Relaxed structures: In0.5625Ga0.4375As/In0.25Al0.75As on In0.5Al0.5As(001)

Each layer is strained to the substrate's lattice, and an alloy is one quasirandom cell.

Bulk In0.25Al0.75As, strained in its (001) plane (12 Al, 16 As and 4 In atoms), relaxed in r2SCAN+rVV10:
32
Lattice="8.3099 0 0 0 8.3099 0 0 0 11.303" pbc="T T T"
Al 4.2 4.171 0.681
Al 8.262 4.173 0.679
Al 4.206 8.293 0.682
In 8.256 8.289 0.68
As 2.075 4.155 1.944
As 2.175 0.001 2.029
As 6.231 4.168 2.142
As 6.131 8.302 2.228
In 2.091 2.099 3.56
Al 6.216 2.095 3.566
In 2.092 6.212 3.558
Al 6.217 6.219 3.557
As 8.213 2.078 5.032
As 4.265 6.223 5.034
As 8.202 6.233 5.008
As 4.251 2.086 5.058
Al 4.196 4.168 6.383
Al 8.261 4.169 6.378
Al 4.2 8.295 6.39
Al 8.265 8.296 6.383
As 2.084 4.252 7.659
As 2.077 8.214 7.686
As 6.234 0 7.818
As 6.218 4.155 7.792
Al 2.096 6.217 9.15
In 2.1 2.092 9.157
Al 6.217 2.093 9.165
Al 6.22 6.217 9.163
As 8.303 6.133 10.485
As 8.205 2.175 10.572
As 4.17 6.231 10.57
As 4.268 2.077 10.657

A superlattice of the two layers (17 Al, 48 As, 11 Ga and 20 In atoms), relaxed in r2SCAN:
96
Lattice="8.3099 0 0 0 8.3099 0 0 0 34.6981" pbc="T T T"
Ga 4.215 4.171 0.848
In 8.265 4.164 0.796
In 8.253 8.295 0.846
In 4.207 8.299 0.859
As 2.166 4.232 2.206
As 6.158 4.152 2.354
As 2.072 8.221 2.362
As 6.233 0.01 2.511
Ga 2.092 6.172 3.716
In 2.09 2.127 3.773
Ga 6.218 2.136 3.796
Ga 6.22 6.183 3.767
As 0.009 6.128 5.097
As 4.146 6.14 5.117
As 4.257 2.175 5.249
As 8.207 2.182 5.225
Ga 4.186 4.2 6.628
Ga 8.278 4.197 6.622
In 4.187 8.272 6.642
In 8.272 8.271 6.641
As 2.078 4.165 7.939
As 2.084 0.009 8.148
As 6.232 4.265 8.051
As 6.219 8.206 8.259
In 6.217 2.139 9.625
In 2.101 2.151 9.619
In 2.099 6.177 9.614
Ga 6.222 6.175 9.615
As 8.209 6.205 11.037
As 4.266 6.124 11.111
As 0.008 2.089 11.161
As 4.156 2.191 11.238
Ga 4.195 4.2 12.644
In 4.189 8.272 12.639
In 8.282 4.19 12.681
In 8.274 8.261 12.653
As 2.197 4.271 14.077
As 6.121 4.162 14.171
As 2.083 8.189 14.182
As 6.225 -0.001 14.277
In 2.12 2.108 15.567
Ga 6.186 2.114 15.576
Ga 2.126 6.193 15.603
Ga 6.193 6.201 15.581
As 8.294 6.11 16.898
As 8.203 2.193 16.959
As 4.181 6.231 17.038
As 4.262 2.075 17.099
Al 4.205 4.164 18.421
Al 8.254 4.165 18.402
Al 4.213 8.298 18.425
In 8.25 8.291 18.362
As 2.161 0.003 19.737
As 2.07 4.152 19.664
As 6.233 4.164 19.876
As 6.147 8.304 19.948
In 2.085 2.097 21.279
Al 6.219 2.092 21.292
In 2.087 6.214 21.273
Al 6.22 6.22 21.278
As 4.262 6.224 22.748
As 8.202 6.233 22.728
As 4.248 2.084 22.774
As 8.213 2.077 22.756
Al 4.194 4.169 24.098
Al 8.262 4.17 24.095
Al 4.197 8.294 24.104
Al 8.264 8.294 24.099
As 2.081 4.251 25.375
As 2.075 8.213 25.397
As 6.219 4.155 25.505
As 6.232 8.308 25.527
In 2.094 2.088 26.868
Al 6.218 2.089 26.871
Al 2.09 6.219 26.859
Al 6.22 6.219 26.871
As 8.299 6.142 28.199
As 8.2 2.164 28.287
As 4.167 6.233 28.266
As 4.266 2.074 28.353
Al 4.198 4.17 29.667
Al 8.26 4.172 29.678
Al 4.201 8.292 29.678
In 8.25 8.287 29.722
As 2.079 4.153 30.926
As 2.193 0.001 31.05
As 6.222 4.168 31.125
As 6.096 8.301 31.25
In 2.118 2.116 32.562
Al 6.189 2.112 32.562
In 2.121 6.194 32.558
Al 6.193 6.2 32.556
As 8.209 2.063 33.949
As 8.204 6.243 33.929
As 4.257 2.185 34.091
As 4.27 6.126 34.07
